Relaxed structures: P63/mmc Ru(10-10) on Pm-3m CoGa(110)

6 cells of Ru(10-10) on 6 of CoGa(110), with [1-210] along [1-10]; the film is strained by −0.3% and −0.9% in the plane and +0.5% along its normal. The learned potential PET-MAD placed the film on the substrate, for up to three pairs of terminations. DFT then relaxed up to 6 Å on each side of the interface, with the rest of the substrate held and the rest of the film rigid, and the same atoms of each slab alone.

The interface (Co36Ga36Ru60), relaxed in r2SCAN+rVV10:
132
Lattice="0 8.0208 0 -8.5073 0 0 0 0 35.84" pbc="T T F"
Ga -7.092 0.001 6.862
Ga -4.256 0.001 6.862
Ga -1.42 0.001 6.862
Ga -7.092 4.011 6.862
Ga -4.256 4.011 6.862
Ga -1.42 4.011 6.862
Co -5.672 2.005 7.148
Co -2.837 2.005 7.148
Co -0.001 2.005 7.148
Co -5.672 6.016 7.148
Co -2.837 6.016 7.148
Co -0.001 6.016 7.148
Ga -7.09 2.003 9.036
Ga -4.254 2.003 9.036
Ga -1.419 2.003 9.036
Ga -7.09 6.014 9.036
Ga -4.254 6.014 9.036
Ga -1.419 6.014 9.036
Co -5.673 4.008 9.071
Co -2.837 4.008 9.071
Co -0.001 4.008 9.071
Co -5.673 8.018 9.071
Co -2.837 8.018 9.071
Co -0.001 8.018 9.071
Ga -7.09 0 11.029
Ga -4.254 0 11.029
Ga -1.418 0 11.029
Ga -7.09 4.01 11.029
Ga -4.254 4.01 11.029
Ga -1.418 4.01 11.029
Co -5.671 2.005 11.051
Co -2.835 2.005 11.051
Co 0 2.005 11.051
Co -5.671 6.015 11.051
Co -2.835 6.015 11.051
Co 0 6.015 11.051
Co -5.671 0 13.043
Co -2.835 0 13.047
Co -0.001 0 13.047
Ga -7.085 2.003 13.043
Ga -4.257 2.003 13.043
Ga -1.417 1.996 13.048
Co -5.671 4.011 13.041
Co -2.826 4.011 13.025
Co -0.01 4.011 13.025
Ga -7.085 6.019 13.043
Ga -4.257 6.019 13.043
Ga -1.417 6.026 13.048
Co -8.5 2.006 15.05
Co -5.671 2.003 15.029
Co -2.842 2.006 15.049
Ga -7.158 4.011 15.014
Ga -4.184 4.011 15.014
Ga -1.417 4.012 15.032
Co -5.671 6.02 15.03
Ga -7.128 0.001 15.067
Ga -4.215 0.001 15.067
Ga -1.417 0.001 15.079
Co -8.499 6.018 15.05
Co -2.843 6.018 15.05
Co -5.671 4.009 16.754
Co -5.671 0.003 16.906
Ga -1.417 2.325 16.968
Ga -1.417 5.703 16.969
Co -2.673 0.003 17.156
Co -0.161 0.003 17.154
Ga -7.125 1.921 17.167
Ga -4.217 1.921 17.165
Ga -7.122 6.105 17.168
Ga -4.22 6.104 17.165
Co -8.112 4.014 17.353
Co -3.229 4.014 17.355
Ru -5.668 4.019 18.966
Ru -1.415 4.017 19.047
Ru -5.668 1.306 19.112
Ru -1.415 1.257 19.091
Ru -5.668 6.73 19.113
Ru -1.415 6.776 19.091
Ru -7.827 0.007 19.828
Ru -3.509 0.007 19.829
Ru -7.783 2.708 19.781
Ru -3.554 2.708 19.781
Ru -7.783 5.326 19.781
Ru -3.554 5.327 19.781
Ru -1.415 2.686 21.322
Ru -1.415 5.348 21.322
Ru -5.668 0.007 21.351
Ru -1.415 0.007 21.415
Ru -5.668 2.698 21.355
Ru -5.668 5.337 21.356
Ru -7.794 1.349 22.114
Ru -3.542 1.349 22.114
Ru -7.791 4.017 22.101
Ru -3.545 4.017 22.1
Ru -7.794 6.686 22.114
Ru -3.542 6.686 22.114
Ru -5.668 1.348 23.684
Ru -1.414 1.353 23.688
Ru -5.668 4.017 23.685
Ru -1.414 4.017 23.683
Ru -5.668 6.686 23.684
Ru -1.414 6.682 23.688
Ru -7.795 0.007 24.469
Ru -3.542 0.007 24.469
Ru -7.795 2.681 24.469
Ru -3.542 2.681 24.469
Ru -7.795 5.355 24.469
Ru -3.542 5.355 24.469
Ru -5.669 0.006 26.05
Ru -1.415 0.006 26.05
Ru -5.669 2.679 26.05
Ru -1.415 2.679 26.05
Ru -5.669 5.353 26.05
Ru -1.415 5.353 26.05
Ru -7.793 1.342 26.829
Ru -3.54 1.342 26.829
Ru -7.793 4.016 26.829
Ru -3.54 4.016 26.829
Ru -7.793 6.689 26.829
Ru -3.54 6.689 26.829
Ru -5.668 1.341 28.353
Ru -1.415 1.341 28.353
Ru -5.668 4.015 28.353
Ru -1.415 4.015 28.353
Ru -5.668 6.689 28.353
Ru -1.415 6.689 28.353
Ru -7.799 0.005 29.029
Ru -3.545 0.005 29.029
Ru -7.799 2.678 29.029
Ru -3.545 2.678 29.029
Ru -7.799 5.352 29.029
Ru -3.545 5.352 29.029

The strained slab of P63/mmc Ru(10-10) alone (Ru60), relaxed in r2SCAN+rVV10:
60
Lattice="0 8.0208 0 -8.5073 0 0 0 0 23.04" pbc="T T F"
Ru -5.665 1.345 6.512
Ru -1.411 1.345 6.512
Ru -5.665 4.019 6.512
Ru -1.411 4.019 6.512
Ru -5.665 6.692 6.512
Ru -1.412 6.693 6.512
Ru -7.791 0.009 7.245
Ru -3.537 0.009 7.245
Ru -7.791 2.682 7.245
Ru -3.537 2.682 7.245
Ru -7.791 5.356 7.245
Ru -3.537 5.356 7.245
Ru -5.664 0.008 8.764
Ru -1.41 0.008 8.764
Ru -5.664 2.682 8.764
Ru -1.41 2.682 8.764
Ru -5.664 5.356 8.764
Ru -1.41 5.356 8.764
Ru -7.791 1.345 9.564
Ru -3.538 1.345 9.564
Ru -7.791 4.019 9.564
Ru -3.538 4.019 9.564
Ru -7.792 6.693 9.564
Ru -3.538 6.693 9.564
Ru -5.665 1.345 11.115
Ru -1.411 1.345 11.115
Ru -5.665 4.019 11.115
Ru -1.411 4.019 11.115
Ru -5.665 6.692 11.115
Ru -1.411 6.692 11.115
Ru -7.792 0.009 11.903
Ru -3.538 0.009 11.903
Ru -7.792 2.683 11.903
Ru -3.538 2.683 11.903
Ru -7.792 5.356 11.903
Ru -3.538 5.356 11.903
Ru -5.665 0.007 13.485
Ru -1.412 0.007 13.485
Ru -5.665 2.681 13.485
Ru -1.412 2.681 13.485
Ru -5.665 5.354 13.485
Ru -1.412 5.354 13.485
Ru -7.79 1.344 14.263
Ru -3.536 1.344 14.263
Ru -7.79 4.017 14.263
Ru -3.536 4.017 14.263
Ru -7.79 6.691 14.263
Ru -3.536 6.691 14.263
Ru -5.665 1.343 15.787
Ru -1.411 1.343 15.787
Ru -5.665 4.017 15.787
Ru -1.411 4.017 15.787
Ru -5.665 6.69 15.787
Ru -1.411 6.69 15.787
Ru -7.795 0.006 16.463
Ru -3.542 0.006 16.463
Ru -7.795 2.68 16.463
Ru -3.542 2.68 16.463
Ru -7.795 5.354 16.463
Ru -3.542 5.354 16.463
